Relaxed structures from a DFT study of an adlayer of atomic Si on Mo(111)

They can include metastable forms and reference structures, such as a clean host or a free molecule. Learned potentials proposed many of the starting structures, and made any amorphous part.

A slab (Mo84Si), relaxed in rev-vdW-DF2 with the first 42 atoms held:
85
Lattice="11.7814 0 0 -5.8907 10.203 0 0 0 27.5" pbc="T T F"
Mo 9.257 0.486 6
Mo 1.683 1.943 6
Mo 5.891 3.401 6
Mo -1.683 4.859 6
Mo 2.525 6.316 6
Mo 6.732 7.774 6
Mo -0.841 9.231 6
Mo 6.732 0.972 6.909
Mo -0.841 2.429 6.909
Mo 3.366 3.887 6.909
Mo 7.574 5.344 6.909
Mo 0 6.802 6.909
Mo 4.208 8.26 6.909
Mo -3.366 9.717 6.909
Mo 0 0 7.818
Mo 4.208 1.458 7.818
Mo 8.415 2.915 7.818
Mo 0.842 4.373 7.818
Mo 5.049 5.83 7.818
Mo -2.525 7.288 7.818
Mo 1.683 8.745 7.818
Mo 9.257 0.486 8.727
Mo 1.683 1.943 8.727
Mo 5.891 3.401 8.727
Mo -1.683 4.859 8.727
Mo 2.525 6.316 8.727
Mo 6.732 7.774 8.727
Mo -0.841 9.231 8.727
Mo 6.732 0.972 9.636
Mo -0.841 2.429 9.636
Mo 3.366 3.887 9.636
Mo 7.574 5.344 9.636
Mo 0 6.802 9.636
Mo 4.208 8.26 9.636
Mo -3.366 9.717 9.636
Mo 0 0 10.545
Mo 4.208 1.458 10.545
Mo 8.415 2.915 10.545
Mo 0.842 4.373 10.545
Mo 5.049 5.83 10.545
Mo -2.525 7.288 10.545
Mo 1.683 8.745 10.545
Mo -1.684 4.86 11.43
Mo 9.255 0.482 11.474
Mo 1.685 1.942 11.472
Mo 5.889 3.401 11.471
Mo 2.531 6.316 11.471
Mo 6.73 7.78 11.473
Mo -0.84 9.234 11.472
Mo 6.732 0.966 12.404
Mo -0.838 2.417 12.392
Mo 3.369 3.886 12.404
Mo 7.562 5.344 12.391
Mo 0.006 6.804 12.391
Mo 4.207 8.256 12.407
Mo -3.371 9.716 12.405
Mo 11.77 0.017 13.309
Mo 4.205 1.456 13.292
Mo 8.405 2.908 13.287
Mo 0.846 4.369 13.287
Mo 5.062 5.829 13.308
Mo -2.529 7.298 13.289
Mo 1.67 8.73 13.306
Mo -1.685 4.856 14.059
Mo 9.246 0.485 14.296
Mo 1.679 1.949 14.3
Mo 5.888 3.401 14.297
Mo 2.525 6.307 14.294
Mo 6.732 7.778 14.295
Mo -0.849 9.226 14.296
Mo 6.72 0.954 15.029
Mo 3.378 3.884 15.033
Mo 4.203 8.258 15.03
Mo -3.38 9.734 15.033
Mo -0.857 2.45 15.07
Mo 7.592 5.342 15.068
Mo -0.015 6.779 15.066
Mo 4.203 1.456 15.744
Mo 8.406 2.917 15.781
Mo 0.833 4.375 15.783
Mo 5.037 5.834 15.765
Mo -2.532 7.284 15.777
Mo 1.68 8.746 15.762
Mo 5.878 10.194 15.764
Si -1.692 4.855 16.557

A slab (Mo84Si3), relaxed in rev-vdW-DF2 with the first 42 atoms held:
87
Lattice="11.7814 0 0 -5.8907 10.203 0 0 0 27.5" pbc="T T F"
Mo 9.257 0.486 6
Mo 1.683 1.943 6
Mo 5.891 3.401 6
Mo -1.683 4.859 6
Mo 2.525 6.316 6
Mo 6.732 7.774 6
Mo -0.841 9.231 6
Mo 6.732 0.972 6.909
Mo -0.841 2.429 6.909
Mo 3.366 3.887 6.909
Mo 7.574 5.344 6.909
Mo 0 6.802 6.909
Mo 4.208 8.26 6.909
Mo -3.366 9.717 6.909
Mo 0 0 7.818
Mo 4.208 1.458 7.818
Mo 8.415 2.915 7.818
Mo 0.842 4.373 7.818
Mo 5.049 5.83 7.818
Mo -2.525 7.288 7.818
Mo 1.683 8.745 7.818
Mo 9.257 0.486 8.727
Mo 1.683 1.943 8.727
Mo 5.891 3.401 8.727
Mo -1.683 4.859 8.727
Mo 2.525 6.316 8.727
Mo 6.732 7.774 8.727
Mo -0.841 9.231 8.727
Mo 6.732 0.972 9.636
Mo -0.841 2.429 9.636
Mo 3.366 3.887 9.636
Mo 7.574 5.344 9.636
Mo 0 6.802 9.636
Mo 4.208 8.26 9.636
Mo -3.366 9.717 9.636
Mo 0 0 10.545
Mo 4.208 1.458 10.545
Mo 8.415 2.915 10.545
Mo 0.842 4.373 10.545
Mo 5.049 5.83 10.545
Mo -2.525 7.288 10.545
Mo 1.683 8.745 10.545
Mo -1.684 4.858 11.44
Mo 6.731 7.777 11.44
Mo -0.84 9.231 11.441
Mo 9.258 0.486 11.486
Mo 1.683 1.946 11.48
Mo 5.888 3.399 11.478
Mo 2.527 6.315 11.478
Mo 6.74 0.972 12.392
Mo -0.841 2.419 12.395
Mo 3.363 3.885 12.41
Mo 7.568 5.335 12.382
Mo 0.009 6.798 12.384
Mo 4.198 8.261 12.392
Mo -3.374 9.721 12.383
Mo 0.003 0.025 13.327
Mo 4.19 1.452 13.311
Mo 8.386 2.909 13.323
Mo 0.84 4.387 13.313
Mo 5.059 5.819 13.312
Mo -2.529 7.285 13.293
Mo 1.698 8.727 13.324
Mo -1.694 4.86 14.067
Mo 6.736 7.771 14.062
Mo -0.848 9.221 14.065
Mo 9.252 0.484 14.287
Mo 1.683 1.947 14.288
Mo 5.876 3.4 14.279
Mo 2.525 6.312 14.286
Mo 3.36 3.884 15.043
Mo 6.696 0.925 15.073
Mo -0.869 2.478 15.078
Mo 7.57 5.34 15.15
Mo -0.007 6.809 15.144
Mo 4.254 8.252 15.077
Mo -3.373 9.712 15.145
Mo 4.209 1.44 15.798
Mo 8.413 2.923 15.808
Mo 0.814 4.375 15.801
Mo 5.042 5.841 15.802
Mo 1.662 8.757 15.812
Mo 5.876 10.187 15.809
Mo -2.535 7.286 15.857
Si -1.704 4.885 16.58
Si 6.746 7.762 16.578
Si -0.872 9.206 16.582

A slab (Mo84Si3), relaxed in rev-vdW-DF2 with the first 42 atoms held:
87
Lattice="11.7814 0 0 -5.8907 10.203 0 0 0 27.5" pbc="T T F"
Mo 9.257 0.486 6
Mo 1.683 1.943 6
Mo 5.891 3.401 6
Mo -1.683 4.859 6
Mo 2.525 6.316 6
Mo 6.732 7.774 6
Mo -0.841 9.231 6
Mo 6.732 0.972 6.909
Mo -0.841 2.429 6.909
Mo 3.366 3.887 6.909
Mo 7.574 5.344 6.909
Mo 0 6.802 6.909
Mo 4.208 8.26 6.909
Mo -3.366 9.717 6.909
Mo 0 0 7.818
Mo 4.208 1.458 7.818
Mo 8.415 2.915 7.818
Mo 0.842 4.373 7.818
Mo 5.049 5.83 7.818
Mo -2.525 7.288 7.818
Mo 1.683 8.745 7.818
Mo 9.257 0.486 8.727
Mo 1.683 1.943 8.727
Mo 5.891 3.401 8.727
Mo -1.683 4.859 8.727
Mo 2.525 6.316 8.727
Mo 6.732 7.774 8.727
Mo -0.841 9.231 8.727
Mo 6.732 0.972 9.636
Mo -0.841 2.429 9.636
Mo 3.366 3.887 9.636
Mo 7.574 5.344 9.636
Mo 0 6.802 9.636
Mo 4.208 8.26 9.636
Mo -3.366 9.717 9.636
Mo 0 0 10.545
Mo 4.208 1.458 10.545
Mo 8.415 2.915 10.545
Mo 0.842 4.373 10.545
Mo 5.049 5.83 10.545
Mo -2.525 7.288 10.545
Mo 1.683 8.745 10.545
Mo 6.726 7.773 11.432
Mo -0.836 9.234 11.435
Mo 9.257 0.492 11.481
Mo 1.679 1.954 11.467
Mo 5.891 3.401 11.48
Mo -1.684 4.849 11.476
Mo 2.524 6.319 11.476
Mo -3.368 9.719 12.312
Mo 6.735 0.97 12.403
Mo -0.855 2.428 12.404
Mo 3.368 3.889 12.403
Mo 7.579 5.324 12.396
Mo 0.008 6.791 12.397
Mo 4.205 8.264 12.399
Mo 0.004 0.009 13.306
Mo 4.194 1.456 13.301
Mo 8.39 2.912 13.341
Mo 0.827 4.396 13.317
Mo 5.041 5.825 13.301
Mo -2.522 7.267 13.27
Mo 1.708 8.746 13.317
Mo 6.744 7.762 14.072
Mo -0.842 9.216 14.076
Mo 1.671 1.962 14.218
Mo 9.263 0.484 14.297
Mo 5.867 3.385 14.289
Mo -1.695 4.855 14.291
Mo 2.527 6.323 14.28
Mo -0.844 2.437 15.039
Mo 3.34 3.877 15.036
Mo -3.367 9.707 15.001
Mo 6.687 0.952 15.096
Mo 7.55 5.349 15.092
Mo 0.002 6.822 15.095
Mo 4.266 8.27 15.095
Mo 0.091 0.006 15.825
Mo 4.113 1.384 15.826
Mo 8.409 2.903 15.794
Mo 0.84 4.359 15.774
Mo 5.044 5.843 15.791
Mo -2.55 7.335 15.823
Mo 1.665 8.76 15.806
Si 6.75 7.729 16.609
Si -0.829 9.173 16.617
Si -3.23 9.403 17.518

A slab (Mo84Si7), relaxed in rev-vdW-DF2 with the first 42 atoms held:
91
Lattice="11.7814 0 0 -5.8907 10.203 0 0 0 27.5" pbc="T T F"
Mo 9.257 0.486 6
Mo 1.683 1.943 6
Mo 5.891 3.401 6
Mo -1.683 4.859 6
Mo 2.525 6.316 6
Mo 6.732 7.774 6
Mo -0.841 9.231 6
Mo 6.732 0.972 6.909
Mo -0.841 2.429 6.909
Mo 3.366 3.887 6.909
Mo 7.574 5.344 6.909
Mo 0 6.802 6.909
Mo 4.208 8.26 6.909
Mo -3.366 9.717 6.909
Mo 0 0 7.818
Mo 4.208 1.458 7.818
Mo 8.415 2.915 7.818
Mo 0.842 4.373 7.818
Mo 5.049 5.83 7.818
Mo -2.525 7.288 7.818
Mo 1.683 8.745 7.818
Mo 9.257 0.486 8.727
Mo 1.683 1.943 8.727
Mo 5.891 3.401 8.727
Mo -1.683 4.859 8.727
Mo 2.525 6.316 8.727
Mo 6.732 7.774 8.727
Mo -0.841 9.231 8.727
Mo 6.732 0.972 9.636
Mo -0.841 2.429 9.636
Mo 3.366 3.887 9.636
Mo 7.574 5.344 9.636
Mo 0 6.802 9.636
Mo 4.208 8.26 9.636
Mo -3.366 9.717 9.636
Mo 0 0 10.545
Mo 4.208 1.458 10.545
Mo 8.415 2.915 10.545
Mo 0.842 4.373 10.545
Mo 5.049 5.83 10.545
Mo -2.525 7.288 10.545
Mo 1.683 8.745 10.545
Mo 9.257 0.486 11.466
Mo 1.683 1.944 11.466
Mo 5.891 3.401 11.466
Mo -1.683 4.859 11.466
Mo 2.525 6.316 11.466
Mo 6.733 7.774 11.466
Mo -0.841 9.232 11.466
Mo 6.732 0.97 12.386
Mo -0.842 2.427 12.386
Mo 3.365 3.885 12.386
Mo 7.573 5.342 12.386
Mo -0.001 6.8 12.386
Mo 4.207 8.258 12.386
Mo -3.367 9.715 12.386
Mo 4.205 1.456 13.343
Mo 8.412 2.914 13.343
Mo 0.839 4.371 13.343
Mo 5.046 5.829 13.343
Mo -2.528 7.286 13.343
Mo 1.68 8.744 13.343
Mo 5.888 10.202 13.343
Mo 9.252 0.485 14.073
Mo 1.678 1.943 14.073
Mo 5.886 3.4 14.073
Mo -1.688 4.858 14.073
Mo 2.52 6.315 14.073
Mo 6.727 7.773 14.073
Mo -0.846 9.231 14.073
Mo 6.73 0.97 15.259
Mo -0.844 2.428 15.259
Mo 3.364 3.885 15.259
Mo 7.572 5.343 15.259
Mo -0.002 6.8 15.259
Mo 4.206 8.258 15.259
Mo -3.368 9.716 15.259
Mo 11.775 0.002 15.883
Mo 4.201 1.46 15.883
Mo 8.409 2.917 15.883
Mo 0.835 4.375 15.883
Mo 5.043 5.832 15.883
Mo -2.531 7.29 15.883
Mo 1.676 8.748 15.883
Si 9.249 0.491 16.598
Si 1.675 1.949 16.598
Si 5.883 3.407 16.598
Si -1.691 4.864 16.598
Si 2.517 6.322 16.597
Si 6.724 7.779 16.598
Si -0.849 9.237 16.598

A slab (Mo84Si7), relaxed in rev-vdW-DF2 with the first 42 atoms held:
91
Lattice="11.7814 0 0 -5.8907 10.203 0 0 0 27.5" pbc="T T F"
Mo 9.257 0.486 6
Mo 1.683 1.943 6
Mo 5.891 3.401 6
Mo -1.683 4.859 6
Mo 2.525 6.316 6
Mo 6.732 7.774 6
Mo -0.841 9.231 6
Mo 6.732 0.972 6.909
Mo -0.841 2.429 6.909
Mo 3.366 3.887 6.909
Mo 7.574 5.344 6.909
Mo 0 6.802 6.909
Mo 4.208 8.26 6.909
Mo -3.366 9.717 6.909
Mo 0 0 7.818
Mo 4.208 1.458 7.818
Mo 8.415 2.915 7.818
Mo 0.842 4.373 7.818
Mo 5.049 5.83 7.818
Mo -2.525 7.288 7.818
Mo 1.683 8.745 7.818
Mo 9.257 0.486 8.727
Mo 1.683 1.943 8.727
Mo 5.891 3.401 8.727
Mo -1.683 4.859 8.727
Mo 2.525 6.316 8.727
Mo 6.732 7.774 8.727
Mo -0.841 9.231 8.727
Mo 6.732 0.972 9.636
Mo -0.841 2.429 9.636
Mo 3.366 3.887 9.636
Mo 7.574 5.344 9.636
Mo 0 6.802 9.636
Mo 4.208 8.26 9.636
Mo -3.366 9.717 9.636
Mo 0 0 10.545
Mo 4.208 1.458 10.545
Mo 8.415 2.915 10.545
Mo 0.842 4.373 10.545
Mo 5.049 5.83 10.545
Mo -2.525 7.288 10.545
Mo 1.683 8.745 10.545
Mo 9.255 0.486 11.462
Mo 1.679 1.952 11.487
Mo 5.889 3.402 11.461
Mo -1.683 4.852 11.457
Mo 2.526 6.319 11.462
Mo 6.727 7.772 11.453
Mo -0.84 9.236 11.455
Mo -3.375 9.725 12.337
Mo 6.722 0.962 12.39
Mo -0.841 2.43 12.392
Mo 3.361 3.883 12.392
Mo 7.568 5.338 12.388
Mo 0.003 6.797 12.385
Mo 4.213 8.258 12.386
Mo 11.773 0.007 13.339
Mo 4.198 1.46 13.34
Mo 8.394 2.908 13.333
Mo 0.839 4.373 13.349
Mo 5.053 5.837 13.34
Mo -2.518 7.267 13.299
Mo 1.682 8.744 13.341
Mo 9.252 0.48 14.076
Mo 5.882 3.385 14.085
Mo -1.7 4.867 14.077
Mo 2.531 6.326 14.075
Mo 6.739 7.764 14.083
Mo -0.857 9.225 14.086
Mo 1.671 1.971 14.23
Mo -3.377 9.7 14.999
Mo -0.872 2.43 15.162
Mo 3.384 3.897 15.164
Mo 7.575 5.344 15.244
Mo 0.006 6.781 15.25
Mo 6.683 0.97 15.264
Mo 4.241 8.284 15.276
Mo 0.048 0.004 15.885
Mo 4.134 1.375 15.921
Mo 8.392 2.907 15.876
Mo 0.82 4.409 15.861
Mo 5.052 5.82 15.89
Mo -2.524 7.319 15.92
Mo 1.695 8.752 15.874
Si 9.28 0.486 16.591
Si 5.844 3.357 16.602
Si -1.717 4.86 16.597
Si 2.541 6.333 16.593
Si 6.755 7.754 16.624
Si -0.75 9.155 16.638
Si -3.095 9.498 17.494

A slab (Mo84Si8), relaxed in rev-vdW-DF2 with the first 42 atoms held:
92
Lattice="11.7814 0 0 -5.8907 10.203 0 0 0 27.5" pbc="T T F"
Mo 9.257 0.486 6
Mo 1.683 1.943 6
Mo 5.891 3.401 6
Mo -1.683 4.859 6
Mo 2.525 6.316 6
Mo 6.732 7.774 6
Mo -0.841 9.231 6
Mo 6.732 0.972 6.909
Mo -0.841 2.429 6.909
Mo 3.366 3.887 6.909
Mo 7.574 5.344 6.909
Mo 0 6.802 6.909
Mo 4.208 8.26 6.909
Mo -3.366 9.717 6.909
Mo 0 0 7.818
Mo 4.208 1.458 7.818
Mo 8.415 2.915 7.818
Mo 0.842 4.373 7.818
Mo 5.049 5.83 7.818
Mo -2.525 7.288 7.818
Mo 1.683 8.745 7.818
Mo 9.257 0.486 8.727
Mo 1.683 1.943 8.727
Mo 5.891 3.401 8.727
Mo -1.683 4.859 8.727
Mo 2.525 6.316 8.727
Mo 6.732 7.774 8.727
Mo -0.841 9.231 8.727
Mo 6.732 0.972 9.636
Mo -0.841 2.429 9.636
Mo 3.366 3.887 9.636
Mo 7.574 5.344 9.636
Mo 0 6.802 9.636
Mo 4.208 8.26 9.636
Mo -3.366 9.717 9.636
Mo 0 0 10.545
Mo 4.208 1.458 10.545
Mo 8.415 2.915 10.545
Mo 0.842 4.373 10.545
Mo 5.049 5.83 10.545
Mo -2.525 7.288 10.545
Mo 1.683 8.745 10.545
Mo 9.261 0.489 11.469
Mo 1.684 1.939 11.468
Mo 5.89 3.402 11.47
Mo -1.688 4.852 11.458
Mo 2.533 6.316 11.458
Mo 6.729 7.775 11.468
Mo -0.844 9.239 11.459
Mo 0.001 6.8 12.33
Mo 6.728 0.967 12.39
Mo -0.845 2.426 12.392
Mo 3.364 3.887 12.389
Mo 7.575 5.341 12.388
Mo 4.208 8.255 12.392
Mo -3.366 9.718 12.393
Mo 0.844 4.358 13.322
Mo -2.542 7.288 13.324
Mo 1.691 8.754 13.322
Mo 4.2 1.462 13.351
Mo 8.408 2.909 13.351
Mo 5.054 5.83 13.352
Mo 5.887 10.202 13.355
Mo 9.244 0.476 14.082
Mo 1.672 1.956 14.082
Mo 5.885 3.4 14.079
Mo -1.691 4.854 14.084
Mo 2.524 6.315 14.082
Mo 6.74 7.771 14.081
Mo -0.847 9.233 14.085
Mo -0.003 6.799 14.999
Mo 6.724 0.958 15.273
Mo -0.843 2.437 15.266
Mo 3.36 3.899 15.279
Mo 7.587 5.345 15.281
Mo 4.2 8.256 15.272
Mo -3.36 9.712 15.27
Mo 11.774 0.004 15.886
Mo 4.188 1.475 15.889
Mo 8.401 2.896 15.893
Mo 0.811 4.441 15.917
Mo 5.067 5.838 15.889
Mo -2.458 7.277 15.918
Mo 1.631 8.691 15.915
Si 9.225 0.448 16.603
Si 1.654 1.987 16.602
Si 5.884 3.409 16.603
Si -1.723 4.822 16.623
Si 2.568 6.309 16.62
Si 6.769 7.785 16.601
Si -0.864 9.287 16.623
Si -0.01 6.802 17.544

A slab (Mo84Si8), relaxed in rev-vdW-DF2 with the first 42 atoms held:
92
Lattice="11.7814 0 0 -5.8907 10.203 0 0 0 27.5" pbc="T T F"
Mo 9.257 0.486 6
Mo 1.683 1.943 6
Mo 5.891 3.401 6
Mo -1.683 4.859 6
Mo 2.525 6.316 6
Mo 6.732 7.774 6
Mo -0.841 9.231 6
Mo 6.732 0.972 6.909
Mo -0.841 2.429 6.909
Mo 3.366 3.887 6.909
Mo 7.574 5.344 6.909
Mo 0 6.802 6.909
Mo 4.208 8.26 6.909
Mo -3.366 9.717 6.909
Mo 0 0 7.818
Mo 4.208 1.458 7.818
Mo 8.415 2.915 7.818
Mo 0.842 4.373 7.818
Mo 5.049 5.83 7.818
Mo -2.525 7.288 7.818
Mo 1.683 8.745 7.818
Mo 9.257 0.486 8.727
Mo 1.683 1.943 8.727
Mo 5.891 3.401 8.727
Mo -1.683 4.859 8.727
Mo 2.525 6.316 8.727
Mo 6.732 7.774 8.727
Mo -0.841 9.231 8.727
Mo 6.732 0.972 9.636
Mo -0.841 2.429 9.636
Mo 3.366 3.887 9.636
Mo 7.574 5.344 9.636
Mo 0 6.802 9.636
Mo 4.208 8.26 9.636
Mo -3.366 9.717 9.636
Mo 0 0 10.545
Mo 4.208 1.458 10.545
Mo 8.415 2.915 10.545
Mo 0.842 4.373 10.545
Mo 5.049 5.83 10.545
Mo -2.525 7.288 10.545
Mo 1.683 8.745 10.545
Mo 9.259 0.494 11.448
Mo 2.518 6.316 11.449
Mo 6.735 7.767 11.448
Mo 1.682 1.942 11.455
Mo 5.893 3.402 11.455
Mo -1.682 4.864 11.519
Mo -0.839 9.235 11.49
Mo 6.727 0.97 12.387
Mo -0.842 2.432 12.39
Mo 3.367 3.872 12.377
Mo 7.578 5.345 12.39
Mo -0.004 6.807 12.387
Mo 4.198 8.258 12.376
Mo -3.358 9.709 12.384
Mo 4.208 1.451 13.341
Mo 8.43 2.941 13.336
Mo 0.833 4.367 13.332
Mo 5.019 5.821 13.29
Mo 1.687 8.77 13.309
Mo 5.886 10.182 13.283
Mo -2.511 7.281 13.358
Mo 9.239 0.499 14.078
Mo 1.685 1.955 14.077
Mo 5.899 3.383 14.076
Mo 2.527 6.283 14.065
Mo 6.719 7.78 14.065
Mo -0.868 9.243 14.242
Mo -1.686 4.867 14.294
Mo 0.09 6.88 15.048
Mo -0.807 2.32 15.098
Mo 7.459 5.378 15.103
Mo 6.748 1.003 15.169
Mo 4.173 8.264 15.21
Mo -3.387 9.708 15.16
Mo 3.366 3.836 15.266
Mo 5.019 5.816 15.831
Mo 1.702 8.748 15.834
Mo 5.879 10.188 15.84
Mo 4.202 1.46 15.852
Mo 8.396 2.918 16.001
Mo 0.87 4.335 15.985
Mo -2.606 7.319 15.969
Si 9.262 0.452 16.609
Si 1.694 1.871 16.607
Si 5.834 3.412 16.608
Si 2.552 6.316 16.592
Si 6.622 7.771 16.589
Si -1.224 3.596 17.208
Si 8.735 5.146 17.242
Si -0.774 5.962 17.154

A slab (Mo84Si10), relaxed in rev-vdW-DF2 with the first 42 atoms held:
94
Lattice="11.7814 0 0 -5.8907 10.203 0 0 0 27.5" pbc="T T F"
Mo 9.257 0.486 6
Mo 1.683 1.943 6
Mo 5.891 3.401 6
Mo -1.683 4.859 6
Mo 2.525 6.316 6
Mo 6.732 7.774 6
Mo -0.841 9.231 6
Mo 6.732 0.972 6.909
Mo -0.841 2.429 6.909
Mo 3.366 3.887 6.909
Mo 7.574 5.344 6.909
Mo 0 6.802 6.909
Mo 4.208 8.26 6.909
Mo -3.366 9.717 6.909
Mo 0 0 7.818
Mo 4.208 1.458 7.818
Mo 8.415 2.915 7.818
Mo 0.842 4.373 7.818
Mo 5.049 5.83 7.818
Mo -2.525 7.288 7.818
Mo 1.683 8.745 7.818
Mo 9.257 0.486 8.727
Mo 1.683 1.943 8.727
Mo 5.891 3.401 8.727
Mo -1.683 4.859 8.727
Mo 2.525 6.316 8.727
Mo 6.732 7.774 8.727
Mo -0.841 9.231 8.727
Mo 6.732 0.972 9.636
Mo -0.841 2.429 9.636
Mo 3.366 3.887 9.636
Mo 7.574 5.344 9.636
Mo 0 6.802 9.636
Mo 4.208 8.26 9.636
Mo -3.366 9.717 9.636
Mo 0 0 10.545
Mo 4.208 1.458 10.545
Mo 8.415 2.915 10.545
Mo 0.842 4.373 10.545
Mo 5.049 5.83 10.545
Mo -2.525 7.288 10.545
Mo 1.683 8.745 10.545
Mo -0.836 9.235 11.45
Mo 9.251 0.489 11.472
Mo 1.687 1.951 11.453
Mo 5.906 3.404 11.47
Mo -1.688 4.853 11.479
Mo 2.526 6.315 11.46
Mo 6.723 7.763 11.452
Mo -3.367 9.723 12.318
Mo 6.749 0.969 12.399
Mo -0.839 2.43 12.37
Mo 3.371 3.88 12.391
Mo 7.581 5.339 12.405
Mo -0.007 6.79 12.392
Mo 4.204 8.256 12.394
Mo 11.76 0.001 13.299
Mo 4.226 1.476 13.308
Mo 0.827 4.368 13.32
Mo 5.044 5.823 13.335
Mo -2.537 7.28 13.301
Mo 1.68 8.735 13.32
Mo 8.436 2.907 13.38
Mo 9.279 0.459 14.146
Mo 1.681 1.955 14.095
Mo 5.916 3.392 14.096
Mo 2.515 6.301 14.076
Mo 6.716 7.788 14.085
Mo -0.841 9.226 14.063
Mo -1.68 4.876 14.159
Mo -3.371 9.76 14.971
Mo 6.707 0.98 15.248
Mo -0.799 2.387 15.174
Mo -0.038 6.778 15.229
Mo 3.364 3.881 15.262
Mo 7.539 5.343 15.255
Mo 4.206 8.244 15.257
Mo 4.194 1.425 15.9
Mo 0.846 4.378 15.948
Mo 5.029 5.805 15.872
Mo -2.593 7.421 15.88
Mo 1.639 8.68 15.853
Mo 8.523 2.9 15.983
Mo -5.804 10.176 16.011
Si 1.733 1.938 16.632
Si 5.912 3.365 16.616
Si 2.505 6.299 16.609
Si 6.664 7.702 16.629
Si -0.809 9.233 16.599
Si 8.911 0.309 16.694
Si -1.988 5.214 16.722
Si -3.27 9.692 17.512
Si -0.771 3.517 17.654
Si 10.668 1.301 17.776

A slab (Mo84Si10), relaxed in rev-vdW-DF2 with the first 42 atoms held:
94
Lattice="11.7814 0 0 -5.8907 10.203 0 0 0 27.5" pbc="T T F"
Mo 9.257 0.486 6
Mo 1.683 1.943 6
Mo 5.891 3.401 6
Mo -1.683 4.859 6
Mo 2.525 6.316 6
Mo 6.732 7.774 6
Mo -0.841 9.231 6
Mo 6.732 0.972 6.909
Mo -0.841 2.429 6.909
Mo 3.366 3.887 6.909
Mo 7.574 5.344 6.909
Mo 0 6.802 6.909
Mo 4.208 8.26 6.909
Mo -3.366 9.717 6.909
Mo 0 0 7.818
Mo 4.208 1.458 7.818
Mo 8.415 2.915 7.818
Mo 0.842 4.373 7.818
Mo 5.049 5.83 7.818
Mo -2.525 7.288 7.818
Mo 1.683 8.745 7.818
Mo 9.257 0.486 8.727
Mo 1.683 1.943 8.727
Mo 5.891 3.401 8.727
Mo -1.683 4.859 8.727
Mo 2.525 6.316 8.727
Mo 6.732 7.774 8.727
Mo -0.841 9.231 8.727
Mo 6.732 0.972 9.636
Mo -0.841 2.429 9.636
Mo 3.366 3.887 9.636
Mo 7.574 5.344 9.636
Mo 0 6.802 9.636
Mo 4.208 8.26 9.636
Mo -3.366 9.717 9.636
Mo 0 0 10.545
Mo 4.208 1.458 10.545
Mo 8.415 2.915 10.545
Mo 0.842 4.373 10.545
Mo 5.049 5.83 10.545
Mo -2.525 7.288 10.545
Mo 1.683 8.745 10.545
Mo 9.251 0.48 11.458
Mo 1.682 1.957 11.463
Mo 5.893 3.407 11.463
Mo -1.679 4.864 11.478
Mo 2.523 6.312 11.47
Mo 6.729 7.764 11.451
Mo -0.833 9.233 11.455
Mo -3.365 9.723 12.329
Mo 6.74 0.969 12.388
Mo -0.847 2.435 12.368
Mo 3.361 3.879 12.399
Mo 7.576 5.339 12.4
Mo -0.005 6.788 12.4
Mo 4.206 8.249 12.389
Mo 4.222 1.472 13.31
Mo 8.424 2.917 13.323
Mo 5.049 5.821 13.335
Mo -2.523 7.292 13.307
Mo 1.69 8.738 13.334
Mo 5.878 10.199 13.288
Mo 0.82 4.367 13.369
Mo 9.268 0.481 14.091
Mo 1.674 1.941 14.122
Mo 5.897 3.389 14.082
Mo 2.504 6.29 14.089
Mo 6.734 7.779 14.083
Mo -0.84 9.234 14.074
Mo -1.715 4.866 14.162
Mo -3.386 9.765 15.02
Mo 6.759 0.972 15.242
Mo -0.843 2.362 15.156
Mo 7.571 5.36 15.247
Mo 4.231 8.235 15.249
Mo 3.371 3.907 15.264
Mo 0.023 6.827 15.253
Mo 4.23 1.389 15.899
Mo 5.037 5.81 15.871
Mo -2.557 7.438 15.889
Mo 1.717 8.729 15.874
Mo 8.402 2.921 15.957
Mo 0.736 4.329 15.967
Mo -5.856 10.179 15.959
Si 9.259 0.452 16.607
Si 5.876 3.373 16.606
Si 2.494 6.274 16.614
Si 6.685 7.734 16.614
Si -0.698 9.22 16.624
Si 1.982 2.068 16.668
Si -1.701 5.332 16.73
Si -1.499 3.221 17.579
Si -3.009 9.614 17.568
Si 0.061 1.606 17.883
